Relaxed structures: Ni5As2

Films of Ni5As2 were cut with (010) or (110) faces. Each has the bulk's composition, and bare surfaces. The in-plane lattice was held at the bulk's, and all atoms relaxed.

Ni5As2 (Ibam), relaxed in PBEsol:
{"group": "Ibam", "cell": {"a": 5.828, "b": 11.153, "c": 4.965}, "sites": [["As", "8j", 0.2319, 0.3783, 0], ["Ni", "4a", 0, 0, 0.25], ["Ni", "8g", 0, 0.2294, 0.25], ["Ni", "8j", 0.1603, 0.4105, 0.5]]}

Ni5As2 (Ibam), relaxed in r2SCAN+rVV10:
{"group": "Ibam", "cell": {"a": 5.828, "b": 11.176, "c": 4.964}, "sites": [["As", "8j", 0.2324, 0.3784, 0], ["Ni", "4a", 0, 0, 0.25], ["Ni", "8g", 0, 0.2294, 0.25], ["Ni", "8j", 0.1602, 0.4103, 0.5]]}

The (010) surface of Ni5As2 (Ibam), 11.2 Å film, relaxed in r2SCAN:
28
Lattice="4.9773 0 0 0 5.8477 0 0 0 23.6931" pbc="T T F"
Ni 1.244 2.924 6.66
Ni 3.733 2.924 6.66
As 0 1.32 7.621
As 2.489 4.527 7.621
Ni 2.489 0.951 7.969
Ni 0 4.897 7.969
Ni 1.244 2.924 9.111
Ni 3.733 2.924 9.111
Ni 0 0.875 9.948
Ni 2.489 4.973 9.948
As 2.489 1.387 10.409
As 0 4.461 10.409
Ni 1.244 2.924 11.678
Ni 3.733 2.924 11.678
Ni 1.244 0 12.015
Ni 3.733 0 12.015
As 0 1.537 13.284
As 2.489 4.311 13.284
Ni 2.489 2.049 13.745
Ni 0 3.799 13.745
Ni 1.244 0 14.582
Ni 3.733 0 14.582
Ni 0 1.973 15.724
Ni 2.489 3.875 15.724
As 2.489 1.603 16.072
As 0 4.244 16.072
Ni 1.244 0 17.033
Ni 3.733 0 17.033

The (010) surface of Ni5As2 (Ibam), 11.2 Å film, relaxed in PBEsol:
28
Lattice="4.9652 0 0 0 5.8277 0 0 0 23.6931" pbc="T T F"
Ni 1.241 2.914 6.686
Ni 3.724 2.914 6.686
As 0 1.308 7.645
As 2.483 4.52 7.645
Ni 2.483 0.955 8.002
Ni 0 4.873 8.002
Ni 1.241 2.914 9.127
Ni 3.724 2.914 9.127
Ni 0 0.887 9.974
Ni 2.483 4.941 9.974
As 2.483 1.373 10.418
As 0 4.454 10.418
Ni 1.241 2.914 11.673
Ni 3.724 2.914 11.673
Ni 1.241 0 12.02
Ni 3.724 0 12.02
As 0 1.54 13.275
As 2.483 4.287 13.275
Ni 2.483 2.027 13.719
Ni 0 3.801 13.719
Ni 1.241 0 14.566
Ni 3.724 0 14.566
Ni 0 1.959 15.691
Ni 2.483 3.869 15.691
As 2.483 1.606 16.048
As 0 4.222 16.048
Ni 1.241 0 17.007
Ni 3.724 0 17.007

The (010) surface of Ni5As2 (Ibam), 11.2 Å film, relaxed in r2SCAN+rVV10:
28
Lattice="4.9642 0 0 0 5.8282 0 0 0 23.6931" pbc="T T F"
Ni 1.241 2.914 6.671
Ni 3.723 2.914 6.671
As 0 1.315 7.637
As 2.482 4.514 7.637
Ni 2.482 0.949 7.986
Ni 0 4.879 7.986
Ni 1.241 2.914 9.118
Ni 3.723 2.914 9.118
Ni 0 0.883 9.967
Ni 2.482 4.946 9.967
As 2.482 1.377 10.414
As 0 4.451 10.414
Ni 1.241 2.914 11.674
Ni 3.723 2.914 11.674
Ni 1.241 0 12.019
Ni 3.723 0 12.019
As 0 1.537 13.279
As 2.482 4.292 13.279
Ni 2.482 2.031 13.726
Ni 0 3.797 13.726
Ni 1.241 0 14.576
Ni 3.723 0 14.576
Ni 0 1.965 15.707
Ni 2.482 3.863 15.707
As 2.482 1.599 16.056
As 0 4.229 16.056
Ni 1.241 0 17.022
Ni 3.723 0 17.022

The (110) surface of Ni5As2 (Ibam), 10.3 Å film, relaxed in r2SCAN:
28
Lattice="6.7997 0.0074 0 -1.8267 4.63 0 0 0 22.5994" pbc="T T F"
Ni 2.275 3.573 6.741
As 2.866 1.131 6.761
Ni 4.996 1.971 7.484
As 4.299 4.371 7.648
Ni 0.753 1.63 7.684
Ni -0.164 3.953 7.684
Ni 3.812 0.173 8.802
Ni 2.903 2.477 8.802
As 0.699 2.951 9.567
Ni 5.98 1.012 9.719
Ni 5.061 3.344 9.719
Ni 1.677 0.662 10.054
As 3.916 1.545 10.779
Ni 2.604 3.703 10.952
Ni -0.233 2.583 11.648
As 0.281 0.111 11.821
Ni 2.52 0.994 12.545
Ni 5.017 0.651 12.88
Ni 4.11 2.95 12.88
As 1.671 3.335 13.033
Ni 0.385 1.484 13.798
Ni -0.532 3.809 13.798
Ni 3.445 0.027 14.916
Ni 2.535 2.333 14.916
As 4.872 1.922 14.951
Ni 4.175 4.322 15.115
As 1.332 0.525 15.839
Ni 0.095 2.713 15.858

The (110) surface of Ni5As2 (Ibam), 10.3 Å film, relaxed in PBEsol:
28
Lattice="6.7637 -0.0003 0 -1.8222 4.6187 0 0 0 22.5994" pbc="T T F"
As 2.853 1.126 6.773
Ni 2.235 3.551 6.753
Ni 4.976 1.963 7.497
Ni 0.747 1.626 7.701
Ni -0.166 3.941 7.701
As 4.263 4.351 7.656
Ni 3.801 0.172 8.808
Ni 2.894 2.47 8.808
As 0.701 2.945 9.592
Ni 5.956 1.005 9.724
Ni 5.038 3.333 9.724
Ni 1.676 0.661 10.054
As 3.899 1.538 10.787
Ni 2.61 3.699 10.941
Ni -0.259 2.567 11.658
As 0.274 0.108 11.812
Ni 2.498 0.985 12.546
Ni 4.981 0.641 12.875
Ni 4.077 2.932 12.875
As 1.65 3.32 13.007
Ni 0.372 1.475 13.791
Ni -0.543 3.795 13.791
Ni 3.426 0.021 14.898
As 4.852 1.914 14.944
Ni 2.517 2.325 14.898
Ni 4.139 4.302 15.102
As 1.32 0.521 15.826
Ni 0.116 2.715 15.847

The (110) surface of Ni5As2 (Ibam), 10.3 Å film, relaxed in r2SCAN+rVV10:
28
Lattice="6.7731 0.004 0 -1.8219 4.6178 0 0 0 22.5994" pbc="T T F"
Ni 2.255 3.558 6.747
As 2.856 1.127 6.765
Ni 4.981 1.965 7.495
Ni 0.75 1.625 7.698
Ni -0.164 3.943 7.698
As 4.277 4.356 7.655
Ni 3.802 0.172 8.805
Ni 2.895 2.47 8.805
As 0.699 2.944 9.581
Ni 5.96 1.007 9.725
Ni 5.042 3.334 9.725
Ni 1.675 0.661 10.055
As 3.901 1.539 10.783
Ni 2.605 3.696 10.947
Ni -0.247 2.571 11.653
As 0.279 0.11 11.816
Ni 2.505 0.988 12.545
Ni 4.993 0.646 12.874
Ni 4.089 2.937 12.874
As 1.659 3.323 13.019
Ni 0.378 1.477 13.794
Ni -0.537 3.796 13.794
Ni 3.43 0.024 14.902
As 4.855 1.915 14.945
Ni 2.522 2.324 14.902
Ni 4.15 4.306 15.104
As 1.324 0.522 15.835
Ni 0.104 2.709 15.852
